Relaxed point defects in ZnS (P63mc)

Each is one defect in a periodic cell, named by the atoms that it adds and removes. Nearby atoms may have rearranged, and its site needn't be the most stable one. Unless it was free, the lattice is the bulk crystal's, which may come from another functional.

One interstitial H atom (HS24Zn24, charge -1), loosely relaxed in r2SCAN:
49
Lattice="7.6129 0 -6.2449 -3.8065 6.593 -6.2449 3.8065 6.593 6.2449" pbc="T T T"
H 3.924 6.669 -11.775
Zn 3.841 4.45 -9.346
Zn 1.977 7.704 -9.345
S 3.787 4.435 -7.007
S 1.967 7.694 -7.004
S 5.73 7.658 -6.987
Zn 3.803 2.235 -6.278
Zn 5.771 5.437 -6.246
Zn 1.832 5.476 -6.234
Zn 3.85 8.818 -6.224
Zn 5.801 12.139 -6.219
Zn 7.663 1.73 -6.088
Zn -2.289 5.76 -6.083
S 3.895 2.231 -3.948
S 1.932 5.492 -3.886
S 5.757 5.533 -3.893
S 0.034 8.784 -3.933
S 3.824 8.83 -3.881
S 7.634 8.84 -3.919
S 5.707 12.093 -3.868
S 7.671 2.268 -3.8
S -1.807 5.48 -3.792
Zn 1.975 1.129 -3.212
Zn 3.856 4.417 -3.131
Zn 7.659 4.458 -3.071
Zn -1.868 7.69 -3.076
Zn 1.931 7.696 -3.117
Zn 5.738 7.733 -3.121
Zn 0.068 4.364 -3.009
Zn 3.809 11.024 -3.028
S 2.07 1.188 -0.921
S 9.441 7.706 -0.869
S -0.032 10.9 -0.863
S 3.848 4.436 -0.794
S 1.921 7.661 -0.781
S 5.694 7.731 -0.787
S 0.011 4.242 -0.702
S 7.65 4.429 -0.743
S 3.681 11.067 -0.718
Zn 3.893 2.24 -0.024
Zn 1.867 5.437 -0.029
Zn 5.744 5.528 -0.004
Zn 0.023 8.761 -0.009
Zn 3.79 8.869 -0.025
S 1.933 5.525 2.308
S 5.731 5.504 2.322
S 3.854 8.806 2.312
Zn 3.824 4.396 3.076
Zn 1.936 7.725 3.067

One interstitial F atom (FS24Zn24, charge +1), loosely relaxed in r2SCAN:
49
Lattice="7.6129 0 -6.2449 -3.8065 6.593 -6.2449 3.8065 6.593 6.2449" pbc="T T T"
F 4.417 7.875 -10.073
Zn 3.826 4.425 -9.344
S 3.8 4.408 -7.024
S 1.864 7.709 -7.037
S 5.719 7.708 -6.982
Zn 1.892 5.499 -6.262
Zn 3.772 8.81 -6.287
Zn -1.902 5.509 -6.246
Zn 5.692 5.5 -6.246
S 7.094 2.549 -4.059
S 3.848 8.816 -3.953
S 3.637 2.235 -3.922
S -1.82 5.389 -3.916
S 1.923 5.541 -3.931
S 5.706 5.459 -3.912
S 0.064 8.827 -3.904
S 7.597 8.823 -3.902
S 5.741 12.148 -3.897
Zn 0.093 4.341 -3.161
Zn 5.415 1.091 -3.076
Zn 3.769 4.409 -3.103
Zn 1.981 7.729 -3.128
Zn 5.712 7.702 -3.14
Zn 9.481 7.716 -3.144
Zn 0.027 11.011 -3.075
Zn 3.843 11 -3.134
Zn 7.674 4.596 -3.017
Zn -1.37 7.386 -2.916
S 3.799 4.399 -0.778
S 0.004 4.484 -0.837
S 1.895 7.714 -0.796
S 5.666 7.678 -0.814
S 9.43 7.699 -0.815
S -0.008 11.008 -0.759
S 3.798 11.005 -0.8
S 1.828 1.137 -0.725
S 7.613 4.431 -0.741
Zn -0.122 2.291 -0.225
Zn 3.767 2.212 0.007
Zn 1.919 5.523 -0.005
Zn 5.683 5.509 0.027
Zn 9.527 5.523 0.023
Zn 0.018 8.82 0.027
Zn 3.793 8.807 -0.017
Zn 7.534 8.798 -0.018
S 1.945 5.513 2.33
S 3.78 8.765 2.321
S 5.726 5.494 2.359
Zn 5.622 7.665 3.169

One interstitial Ag atom (AgS24Zn24, charge -1), loosely relaxed in r2SCAN:
49
Lattice="7.6129 0 -6.2449 -3.8065 6.593 -6.2449 3.8065 6.593 6.2449" pbc="T T T"
Ag 3.827 6.605 -10.994
Zn 3.821 4.409 -9.346
Zn 1.919 7.71 -9.347
Zn 5.727 7.687 -9.337
S 3.781 4.427 -7.012
S 1.938 7.686 -7.013
S 5.677 7.652 -7.005
Zn 1.846 5.477 -6.249
Zn 5.733 5.452 -6.245
Zn 3.813 8.834 -6.244
Zn 5.829 12.165 -6.215
S 3.875 2.221 -3.988
S -0.01 8.729 -3.993
S 7.577 8.845 -3.984
S 1.963 5.459 -3.907
S 5.732 5.566 -3.904
S 3.753 8.786 -3.903
S 7.637 2.437 -3.72
S -1.684 5.373 -3.713
S 5.51 11.993 -3.723
Zn 3.876 4.393 -3.148
Zn 1.876 7.652 -3.148
Zn 5.694 7.756 -3.144
Zn 0.178 4.277 -2.999
Zn 7.641 4.601 -2.995
Zn 3.63 10.925 -3.001
S 1.993 1.129 -0.957
S 9.433 7.749 -0.955
S -0.039 10.863 -0.964
S 3.83 4.396 -0.814
S 1.893 7.65 -0.814
S 5.68 7.707 -0.811
S 0.031 4.298 -0.689
S 7.673 4.473 -0.686
S 3.691 10.995 -0.688
Zn 3.823 2.179 -0.077
Zn -0.023 8.758 -0.066
Zn 7.606 8.81 -0.069
Zn 0.009 2.058 0.007
Zn 1.907 5.459 -0.014
Zn 5.719 5.505 -0.016
Zn 3.774 8.788 -0.013
Zn 1.752 12.13 0.012
S 5.654 5.463 2.297
S 1.91 5.561 2.295
S 3.873 8.76 2.3
Zn 3.747 4.338 3.005
Zn 5.794 7.67 3.008
Zn 1.894 7.772 3.008

One interstitial O atom (OS24Zn24, charge -2), relaxed in r2SCAN:
49
Lattice="7.6129 0 -6.2449 -3.8065 6.593 -6.2449 3.8065 6.593 6.2449" pbc="T T T"
O 3.8 6.586 -11.686
Zn 3.801 4.488 -9.389
Zn 5.655 7.644 -9.382
Zn 1.993 7.662 -9.388
S 3.757 4.446 -7.015
S 5.68 7.617 -7.013
S 1.974 7.703 -7.017
Zn 5.743 5.417 -6.235
Zn 1.821 5.494 -6.239
Zn 3.847 8.855 -6.238
Zn 7.62 1.817 -6.121
Zn -2.238 5.667 -6.12
Zn 6.02 12.28 -6.116
S 3.879 2.207 -3.967
S -0.018 8.735 -3.968
S 7.581 8.851 -3.967
S 1.926 5.461 -3.879
S 5.745 5.528 -3.877
S 3.773 8.804 -3.878
S 7.639 2.337 -3.761
S -1.782 5.418 -3.759
S 5.583 12.032 -3.753
Zn 3.855 4.385 -3.133
Zn 1.88 7.669 -3.133
Zn 5.709 7.737 -3.131
Zn 0.063 4.325 -2.985
Zn 7.665 4.483 -2.992
Zn 3.717 10.979 -2.98
S 2.069 1.177 -0.932
S 9.353 7.793 -0.934
S -0.023 10.795 -0.933
S 3.867 4.426 -0.795
S 1.895 7.618 -0.794
S 5.641 7.726 -0.792
S 0.01 4.231 -0.677
S 7.741 4.484 -0.679
S 3.654 11.051 -0.672
Zn 3.882 2.21 -0.057
Zn -0.029 8.71 -0.055
Zn 7.555 8.846 -0.055
Zn 1.881 5.412 -0.017
Zn 5.786 5.513 -0.014
Zn 3.741 8.842 -0.011
S 1.92 5.53 2.305
S 5.685 5.485 2.311
S 3.835 8.774 2.313
Zn 3.787 4.345 3.048
Zn 1.875 7.745 3.048
Zn 5.776 7.697 3.047

One interstitial O atom (OS24Zn24, charge +2), loosely relaxed in r2SCAN:
49
Lattice="7.6129 0 -6.2449 -3.8065 6.593 -6.2449 3.8065 6.593 6.2449" pbc="T T T"
Zn 3.773 4.376 -9.305
Zn 1.899 7.665 -9.321
Zn 5.702 7.674 -9.342
S 3.77 4.408 -6.986
S 1.984 7.667 -6.998
S 5.725 7.661 -7.007
Zn 3.791 2.22 -6.263
Zn 1.868 5.488 -6.174
Zn 5.717 5.455 -6.21
Zn 7.612 8.737 -6.186
Zn 3.864 8.78 -6.183
Zn 5.672 12.058 -6.194
Zn 7.377 2.156 -6.076
Zn 0.26 8.903 -6.122
S 3.869 2.224 -3.936
S 1.89 5.472 -3.853
S 5.717 5.509 -3.881
S 0.011 8.773 -3.865
S 3.791 8.796 -3.86
S 7.6 8.787 -3.867
S 5.701 12.08 -3.867
S 7.604 2.207 -3.808
S -1.902 5.456 -3.79
Zn 3.817 4.407 -3.115
Zn 7.594 4.412 -3.064
Zn 1.906 7.661 -3.067
Zn 5.693 7.69 -3.093
Zn 9.497 7.669 -3.127
Zn -0.019 10.976 -3.086
Zn 3.801 10.991 -3.075
Zn 0.012 4.362 -3.042
S 2.262 1.481 -1.114
S 3.832 4.437 -0.772
S 9.433 7.645 -0.794
S 5.673 7.717 -0.756
S -0.062 10.922 -0.757
S 0.006 4.314 -0.71
S 7.587 4.378 -0.736
S 1.881 7.649 -0.743
S 3.732 11.055 -0.744
O 1.204 0.673 -0.206
Zn 5.729 5.535 0.023
Zn 3.756 8.834 -0.008
Zn 1.901 5.449 0.058
Zn 1.778 11.917 0.179
S 3.767 8.803 2.32
S 1.897 5.476 2.377
S 5.697 5.482 2.36
Zn 5.711 7.712 2.833

One interstitial O atom (OS24Zn24, charge -1, atomic moments summing to 0.8 μB), loosely relaxed in r2SCAN:
49
Lattice="7.6129 0 -6.2449 -3.8065 6.593 -6.2449 3.8065 6.593 6.2449" pbc="T T T"
O 3.81 6.51 -11.837
Zn 3.798 4.462 -9.362
Zn 5.722 7.648 -9.337
Zn 1.923 7.667 -9.344
S 3.76 4.457 -7.008
S 5.707 7.649 -6.995
S 1.954 7.715 -7
Zn 7.595 8.759 -6.255
Zn 7.618 1.861 -6.218
Zn 5.74 5.434 -6.231
Zn 1.835 5.508 -6.22
Zn 3.843 8.835 -6.224
Zn -2.071 5.643 -6.132
S 3.859 2.224 -3.953
S 1.915 5.474 -3.873
S 5.753 5.507 -3.881
S 0 8.782 -3.924
S 3.785 8.796 -3.877
S 7.581 8.843 -3.939
S 7.637 2.191 -3.842
S -1.804 5.434 -3.766
S 5.604 12.046 -3.782
Zn 3.845 4.4 -3.126
Zn 7.65 4.397 -3.067
Zn 1.89 7.677 -3.116
Zn 5.71 7.715 -3.118
Zn 0.057 4.328 -3.004
Zn 3.734 10.971 -3.006
S 2.081 1.177 -0.913
S 9.341 7.78 -0.915
S -0.012 10.902 -0.878
S 3.852 4.439 -0.79
S 1.878 7.651 -0.779
S 5.648 7.724 -0.785
S 0.006 4.254 -0.692
S 7.701 4.442 -0.737
S 3.698 11.025 -0.69
Zn 3.88 2.247 -0.019
Zn 1.881 5.434 -0.015
Zn 5.773 5.515 -0.019
Zn 3.747 8.816 0.013
Zn 7.538 8.858 -0.041
Zn 9.677 5.658 0.101
S 1.9 5.508 2.314
S 5.705 5.489 2.313
S 3.826 8.768 2.334
Zn 3.799 4.401 3.065
Zn 1.869 7.722 3.053
Zn 5.773 7.699 3.051

One interstitial O atom (OS24Zn24, charge +1, atomic moments summing to 0.7 μB), loosely relaxed in r2SCAN:
49
Lattice="7.6129 0 -6.2449 -3.8065 6.593 -6.2449 3.8065 6.593 6.2449" pbc="T T T"
Zn 3.781 4.376 -9.295
Zn 1.913 7.663 -9.31
Zn 5.713 7.675 -9.344
S 3.772 4.402 -6.976
S 5.713 7.648 -7.011
S 1.96 7.67 -6.984
Zn 1.867 5.478 -6.17
Zn 5.715 5.454 -6.22
Zn 7.583 8.733 -6.193
Zn 3.857 8.775 -6.187
Zn 5.668 12.046 -6.19
Zn 7.343 2.147 -6.064
Zn 0.272 8.948 -6.115
S 3.874 2.233 -3.917
S 5.722 5.515 -3.887
S 0.002 8.794 -3.863
S 3.8 8.801 -3.857
S 7.607 8.798 -3.87
S 5.709 12.081 -3.864
S 7.609 2.209 -3.803
S -1.899 5.454 -3.784
S 1.895 5.485 -3.849
Zn 3.833 4.433 -3.108
Zn 7.604 4.431 -3.067
Zn 1.91 7.681 -3.083
Zn 5.707 7.704 -3.096
Zn 9.498 7.675 -3.123
Zn -0.013 10.999 -3.083
Zn 3.807 10.998 -3.087
Zn 0.024 4.365 -3.046
S 2.288 1.38 -1.11
S 3.825 4.456 -0.765
S 9.428 7.631 -0.787
S 1.864 7.66 -0.755
S 5.67 7.729 -0.758
S -0.077 10.92 -0.753
S 0.012 4.281 -0.715
S 7.585 4.369 -0.74
S 3.734 11.054 -0.743
O 1.226 0.661 -0.206
Zn 5.729 5.536 0.011
Zn 3.743 8.819 -0.025
Zn 7.582 8.807 -0.01
Zn 1.88 5.47 0.051
Zn 1.773 11.854 0.195
S 3.763 8.806 2.321
S 1.902 5.482 2.372
S 5.703 5.484 2.352
Zn 5.714 7.722 2.803

One interstitial C atom (CS24Zn24, charge +2), loosely relaxed in r2SCAN:
49
Lattice="7.6129 0 -6.2449 -3.8065 6.593 -6.2449 3.8065 6.593 6.2449" pbc="T T T"
C 4.25 8.517 -9.982
Zn 3.855 4.379 -9.312
Zn 1.435 7.393 -9.135
S 3.817 4.385 -6.993
S 1.899 7.676 -6.965
S 5.743 7.676 -6.989
Zn 3.842 8.76 -6.252
Zn 1.912 5.459 -6.195
Zn 5.692 5.498 -6.237
Zn 0.008 8.811 -6.175
Zn 5.741 12.063 -6.212
S 6.913 2.668 -4.413
S 3.788 2.217 -3.914
S -1.886 5.469 -3.908
S 1.955 5.498 -3.879
S 5.688 5.555 -3.886
S 0.031 8.786 -3.865
S 3.794 8.795 -3.925
S 7.606 8.8 -3.894
S 5.743 12.044 -3.886
Zn 0.042 4.446 -3.177
Zn 1.932 7.688 -3.086
Zn 5.682 7.778 -3.09
Zn 3.814 10.944 -3.094
Zn 0.037 10.969 -3.067
Zn 3.815 4.403 -3.047
Zn -1.768 7.6 -3.041
Zn 7.646 4.975 -2.895
S 1.981 1.051 -0.805
Zn 0.033 2.167 -0.83
S 0.001 4.44 -0.812
S 9.477 7.643 -0.834
S 1.914 7.688 -0.757
S 5.705 7.674 -0.764
S 0.001 10.975 -0.754
S 3.828 10.973 -0.764
S 3.82 4.378 -0.746
S 7.618 4.394 -0.728
Zn 1.93 5.496 -0.023
Zn 5.697 5.49 0.044
Zn 0.024 8.786 0.025
Zn 3.812 8.78 0.01
Zn 7.592 8.781 -0.027
Zn 1.911 12.035 0.005
S 1.963 5.489 2.319
S 5.732 5.461 2.358
S 3.829 8.8 2.377
Zn 1.89 7.699 3.042
Zn 5.715 7.639 3.086

One interstitial C atom (CS24Zn24, charge +4), relaxed in r2SCAN:
49
Lattice="7.6129 0 -6.2449 -3.8065 6.593 -6.2449 3.8065 6.593 6.2449" pbc="T T T"
C 3.825 6.6 -10.268
S 3.798 4.384 -6.979
S 1.896 7.694 -6.98
S 5.723 7.691 -6.985
Zn 1.899 5.495 -6.26
Zn 5.698 5.492 -6.258
Zn 3.81 8.782 -6.262
S 7.635 1.722 -3.968
S -2.304 5.742 -3.972
S 6.144 12.338 -3.973
S 3.7 2.281 -3.935
S 1.887 5.536 -3.936
S 5.684 5.473 -3.934
S 7.612 8.658 -3.932
S 3.858 8.781 -3.938
S 0.154 8.862 -3.936
Zn 3.787 4.455 -3.088
Zn 1.976 7.681 -3.084
Zn 5.685 7.655 -3.086
Zn 5.388 1.272 -2.934
Zn 0.44 4.16 -2.927
Zn 7.595 4.895 -2.925
Zn -1.55 7.888 -2.935
Zn 7.622 10.621 -2.931
Zn 3.374 10.717 -2.928
S 1.939 1.119 -0.796
S 3.801 4.407 -0.786
S 1.913 7.68 -0.781
S 5.697 7.679 -0.783
S 9.478 7.708 -0.796
S -0.001 10.948 -0.794
S 0.003 4.396 -0.719
S 7.602 4.402 -0.719
S 3.801 10.966 -0.721
Zn -0.005 2.164 -0.233
Zn 9.539 5.503 -0.23
Zn 1.88 12.101 -0.236
Zn 3.812 2.245 0.001
Zn 1.93 5.51 0.006
Zn 5.667 5.507 0.007
Zn 3.808 8.74 0.009
Zn 0.039 8.762 0.003
Zn 7.566 8.767 0.001
S 1.921 5.46 2.336
S 5.731 5.529 2.337
S 3.78 8.785 2.339
Zn 3.829 4.435 3.122
Zn 1.928 7.658 3.118
Zn 5.689 7.694 3.117

One interstitial C atom (CS24Zn24), relaxed in r2SCAN:
49
Lattice="7.6129 0 -6.2449 -3.8065 6.593 -6.2449 3.8065 6.593 6.2449" pbc="T T T"
Zn 3.873 4.401 -9.315
Zn 1.586 7.399 -9.318
Zn 5.64 7.813 -9.27
S 3.837 4.38 -6.984
S 1.9 7.663 -7.05
S 5.735 7.64 -6.944
Zn 3.833 8.78 -6.264
Zn 5.748 5.447 -6.153
Zn -1.92 5.471 -6.197
Zn 1.92 5.474 -6.225
Zn 0.011 8.785 -6.221
Zn 7.616 8.784 -6.232
Zn 5.725 12.048 -6.23
S 6.709 2.221 -4.367
S 3.668 2.168 -3.886
S 1.973 5.489 -3.9
S -1.912 5.589 -3.873
S 3.806 8.737 -3.921
S 0.027 8.786 -3.899
S 7.594 8.826 -3.904
S 5.7 11.916 -3.9
S 5.842 5.474 -3.838
C 8.108 2.573 -3.531
Zn 3.909 4.379 -3.127
Zn 0.016 4.496 -3.149
Zn 7.928 4.488 -3.091
Zn 1.909 7.677 -3.124
Zn 5.72 7.666 -3.118
Zn 3.781 10.891 -3.096
Zn 0.063 10.977 -3.132
S 9.431 7.625 -0.873
S 1.901 1.077 -0.765
S 0.036 4.425 -0.814
S 3.838 4.37 -0.794
S 7.625 4.396 -0.76
S 1.907 7.701 -0.79
S 5.69 7.684 -0.775
S 0.01 10.974 -0.79
S 3.8 10.99 -0.763
Zn -0.053 2.176 -0.359
Zn 1.958 5.501 -0.032
Zn 5.722 5.488 0.006
Zn 3.802 8.79 0.011
Zn 7.588 8.773 0.019
S 5.756 5.486 2.343
S 2.092 5.632 2.279
S 3.791 8.875 2.348
Zn 5.61 7.663 3.139
Zn 1.886 7.768 3.053

One interstitial C atom (CS24Zn24, charge -1, atomic moments summing to 0.6 μB), loosely relaxed in r2SCAN:
49
Lattice="7.6129 0 -6.2449 -3.8065 6.593 -6.2449 3.8065 6.593 6.2449" pbc="T T T"
Zn 5.66 7.391 -9.3
C 3.876 8.227 -9.293
Zn 1.954 7.515 -9.164
Zn 3.774 8.729 -7.308
S 3.808 4.354 -6.992
S 5.817 7.625 -6.93
S 1.763 7.578 -6.834
Zn 3.848 2.162 -6.185
Zn 5.682 5.475 -6.178
Zn 7.648 8.756 -6.172
Zn 5.72 12.053 -6.215
Zn 1.905 5.407 -6.141
Zn -0.064 8.749 -6.114
S 7.544 2.828 -4.251
S -1.855 5.284 -3.955
S 3.739 8.821 -3.997
S 5.578 5.645 -3.862
S 5.71 12.003 -3.885
S 3.915 2.133 -3.848
S 1.957 5.461 -3.828
S -0.098 8.702 -3.809
S 7.619 8.742 -3.84
Zn 3.845 4.326 -3.054
Zn 0.075 4.359 -3.138
Zn 7.571 4.834 -3.114
Zn 1.933 7.728 -3.127
Zn 5.568 7.83 -3.099
Zn -0.032 10.913 -3.106
Zn 3.792 10.894 -3.112
Zn 7.624 10.935 -3.096
S 1.916 1.022 -0.781
S -0.007 4.46 -0.833
S 7.606 4.465 -0.836
S 1.934 7.69 -0.764
S 9.55 7.668 -0.76
S -0.016 10.938 -0.77
S 3.824 10.934 -0.768
S 3.8 4.338 -0.72
S 5.734 7.679 -0.745
Zn 0.068 2.23 -0.186
Zn 1.905 5.498 -0.004
Zn 5.699 5.468 0.035
Zn 3.83 8.756 0.031
Zn 1.906 12.004 -0.02
S 1.985 5.597 2.33
S 5.697 5.44 2.367
S 3.907 8.759 2.367
Zn 5.801 7.629 3.132
Zn 1.967 7.749 3.158

One interstitial C atom (CS24Zn24, charge +1, atomic moments summing to 0.6 μB), loosely relaxed in r2SCAN:
49
Lattice="7.6129 0 -6.2449 -3.8065 6.593 -6.2449 3.8065 6.593 6.2449" pbc="T T T"
Zn 3.866 4.415 -9.321
Zn 1.481 7.416 -9.2
S 3.825 4.385 -6.995
S 1.893 7.673 -6.993
S 5.729 7.661 -6.948
Zn 1.911 5.463 -6.215
Zn 5.716 5.462 -6.176
Zn -0.001 8.808 -6.211
Zn 3.83 8.773 -6.221
Zn 7.624 8.793 -6.223
Zn 5.727 12.055 -6.225
S 6.865 2.134 -4.403
S 3.724 2.204 -3.916
S 1.956 5.484 -3.896
S 5.815 5.465 -3.854
S -1.92 5.607 -3.888
S 3.816 8.744 -3.894
S 0.067 8.815 -3.893
S 7.601 8.83 -3.9
S 5.706 11.997 -3.889
C 8.134 2.5 -3.5
Zn -0.006 4.492 -3.168
Zn 3.875 4.408 -3.106
Zn 1.928 7.666 -3.099
Zn 5.732 7.672 -3.111
Zn 3.793 10.908 -3.094
Zn 0.059 11.004 -3.107
Zn 7.808 4.493 -3.014
Zn -1.816 7.796 -3.007
S 9.442 7.623 -0.884
S 1.935 1.072 -0.803
S 0.005 4.437 -0.826
S 3.825 4.382 -0.783
S 1.902 7.691 -0.771
S 5.692 7.681 -0.776
S 0.002 10.981 -0.777
S 3.802 10.99 -0.763
S 7.615 4.383 -0.722
Zn -0.021 2.182 -0.606
Zn 1.934 5.489 -0.03
Zn 5.702 5.495 0.015
Zn 3.801 8.789 0.001
Zn 7.589 8.775 -0.024
Zn 1.888 12.066 0.031
S 2.006 5.537 2.296
S 5.752 5.487 2.342
S 3.793 8.851 2.348
Zn 1.878 7.718 3.022
Zn 5.651 7.67 3.093

One interstitial N atom (NS24Zn24, charge -3), relaxed in r2SCAN:
49
Lattice="7.6129 0 -6.2449 -3.8065 6.593 -6.2449 3.8065 6.593 6.2449" pbc="T T T"
N 3.518 6.423 -11.207
Zn 3.723 4.88 -9.766
Zn 2.29 7.401 -9.787
S 1.975 7.665 -7.152
S 3.779 4.478 -7.145
S 5.716 7.672 -6.971
Zn 3.798 2.317 -6.332
Zn 5.735 5.422 -6.296
Zn 1.823 5.464 -6.346
Zn 0.099 8.739 -6.342
Zn 3.78 8.815 -6.268
Zn 5.839 12.177 -5.982
Zn 7.595 1.627 -5.947
Zn -2.408 5.724 -5.923
S 3.983 2.16 -3.994
S 0.064 8.777 -3.989
S 7.629 8.984 -3.969
S 2.01 5.411 -3.944
S 5.775 5.587 -3.91
S 3.73 8.732 -3.902
S 7.813 2.474 -3.737
S -1.586 5.513 -3.702
S 5.207 11.818 -3.628
Zn 2.058 1.085 -3.175
Zn 3.937 4.345 -3.18
Zn 5.755 7.824 -3.175
Zn 1.89 7.58 -3.147
Zn -1.836 7.723 -3.074
Zn 0.186 4.32 -2.967
Zn 7.69 4.605 -3.006
Zn 3.421 10.81 -2.836
S 2.001 1.118 -0.87
S 9.405 7.764 -0.926
S -0.051 10.87 -0.945
S 3.853 4.392 -0.827
S 1.903 7.622 -0.805
S 5.686 7.73 -0.819
S 0.027 4.235 -0.671
S 7.687 4.475 -0.691
S 3.568 11.004 -0.565
Zn 1.876 5.416 -0.023
Zn 5.746 5.514 -0.018
Zn 0.014 8.778 -0.033
Zn 3.78 8.804 0.01
S 5.601 5.492 2.304
S 1.918 5.647 2.292
S 3.924 8.776 2.335
Zn 3.721 4.385 3.038
Zn 1.91 7.864 3.056

One interstitial N atom (NS24Zn24, charge +1), loosely relaxed in r2SCAN:
49
Lattice="7.6129 0 -6.2449 -3.8065 6.593 -6.2449 3.8065 6.593 6.2449" pbc="T T T"
Zn 3.859 4.389 -9.317
Zn 1.609 7.331 -9.273
Zn 5.672 7.827 -9.247
S 3.83 4.383 -6.991
S 1.889 7.655 -7.032
S 5.719 7.674 -6.948
Zn 1.911 5.463 -6.22
Zn 5.715 5.474 -6.177
Zn 0.005 8.797 -6.221
Zn 3.809 8.768 -6.238
Zn 7.628 8.779 -6.215
Zn 5.725 12.007 -6.232
S 6.763 2.168 -4.337
S 3.787 2.196 -3.898
S 1.952 5.488 -3.899
S 5.817 5.472 -3.86
S -1.95 5.621 -3.875
S 3.79 8.717 -3.907
S -0.006 8.8 -3.894
S 7.623 8.803 -3.884
S 5.676 11.876 -3.907
N 8.077 2.568 -3.547
Zn -0.013 4.518 -3.159
Zn 3.88 4.416 -3.106
Zn 7.849 4.516 -3.102
Zn 1.886 7.67 -3.108
Zn 5.726 7.674 -3.108
Zn 3.764 10.865 -3.071
Zn 0.08 10.991 -3.117
S 1.913 1.084 -0.784
S 3.83 4.378 -0.785
S 7.624 4.367 -0.791
S 0.021 4.467 -0.813
S 9.469 7.622 -0.813
S 1.909 7.7 -0.779
S 5.698 7.682 -0.768
S 0.013 10.963 -0.784
S 3.789 10.991 -0.746
Zn -0.025 2.23 -0.532
Zn 1.962 5.511 -0.022
Zn 5.725 5.483 -0.009
Zn 3.803 8.79 0.013
Zn 7.589 8.783 -0.003
Zn 1.876 12.069 0.045
S 5.769 5.486 2.329
S 2.061 5.585 2.305
S 3.829 8.871 2.364
Zn 1.921 7.742 3.062
Zn 5.678 7.663 3.113

One interstitial N atom (NS24Zn24, charge +3), loosely relaxed in r2SCAN:
49
Lattice="7.6129 0 -6.2449 -3.8065 6.593 -6.2449 3.8065 6.593 6.2449" pbc="T T T"
Zn 3.841 4.357 -9.27
Zn 1.502 7.344 -9.043
S 3.811 4.369 -6.951
S 5.701 7.689 -7.035
S 1.915 7.652 -6.882
Zn 5.66 5.535 -6.233
Zn 3.844 8.752 -6.181
Zn 7.604 8.751 -6.186
Zn 1.908 5.434 -6.126
Zn 0.022 8.797 -6.139
Zn 5.77 12.022 -6.143
S 6.83 2.547 -4.872
N 7.847 1.981 -3.981
S 3.925 2.208 -3.889
S -1.928 5.488 -3.864
S 5.723 5.485 -3.881
S 3.791 8.74 -3.858
S 1.955 5.474 -3.801
S -0.019 8.78 -3.835
S 7.606 8.765 -3.834
S 5.733 12.002 -3.83
Zn 0.007 4.498 -3.152
Zn -1.892 7.671 -3.114
Zn 5.68 7.704 -3.052
Zn 3.841 4.392 -3.007
Zn 1.888 7.676 -3.04
Zn 0.061 10.943 -3.009
Zn 3.825 10.887 -3.027
Zn 7.652 4.937 -2.847
Zn 0.168 2.113 -1.304
S 2.056 0.997 -0.81
S -0.002 4.346 -0.669
S 3.822 4.358 -0.711
S 7.647 4.386 -0.682
S 1.892 7.648 -0.699
S 5.716 7.622 -0.716
S 9.582 7.687 -0.651
S 0.016 10.943 -0.703
S 3.836 10.932 -0.695
Zn 3.81 8.734 -0.022
Zn 7.562 8.777 -0.003
Zn 1.917 12.002 0.044
Zn 5.71 5.433 0.086
Zn 1.951 5.464 0.054
S 5.756 5.401 2.391
S 1.982 5.471 2.403
S 3.901 8.791 2.47
Zn 1.908 7.688 2.995
Zn 5.881 7.56 3.079

One interstitial N atom (NS24Zn24, charge -2, atomic moments summing to 0.7 μB), loosely relaxed in r2SCAN:
49
Lattice="7.6129 0 -6.2449 -3.8065 6.593 -6.2449 3.8065 6.593 6.2449" pbc="T T T"
N 3.571 6.455 -11.115
Zn 3.778 4.805 -9.658
Zn 2.233 7.485 -9.676
S 1.951 7.656 -7.152
S 3.783 4.461 -7.141
S 5.711 7.67 -6.973
Zn 3.77 2.292 -6.313
Zn 5.734 5.424 -6.29
Zn 1.837 5.462 -6.328
Zn 0.071 8.743 -6.327
Zn 3.774 8.802 -6.279
Zn 5.814 12.178 -6.065
Zn 7.575 1.711 -5.974
Zn -2.347 5.671 -5.957
S 3.961 2.163 -3.975
S 0.075 8.797 -3.975
S 2.009 5.424 -3.945
S 5.767 5.572 -3.915
S 3.753 8.73 -3.919
S 7.638 8.967 -3.945
S 7.819 2.441 -3.75
S 5.297 11.864 -3.768
S -1.59 5.52 -3.732
Zn 2.027 1.095 -3.162
Zn 3.925 4.352 -3.162
Zn 5.759 7.799 -3.164
Zn 1.903 7.597 -3.145
Zn -1.801 7.729 -3.062
Zn 0.191 4.326 -2.979
Zn 7.678 4.59 -3.028
Zn 3.48 10.832 -2.951
S 9.404 7.725 -0.888
S -0.081 10.895 -0.892
S 1.959 1.098 -0.838
S 3.825 4.386 -0.819
S 1.899 7.637 -0.805
S 5.676 7.716 -0.816
S 0.015 4.236 -0.684
S 7.652 4.453 -0.719
S 3.613 11.015 -0.666
Zn 1.864 5.426 -0.021
Zn 5.719 5.504 -0.023
Zn 0.006 8.764 -0.01
Zn 3.778 8.822 -0.008
S 5.608 5.503 2.305
S 1.919 5.628 2.301
S 3.907 8.786 2.326
Zn 3.732 4.4 3.061
Zn 1.918 7.833 3.065
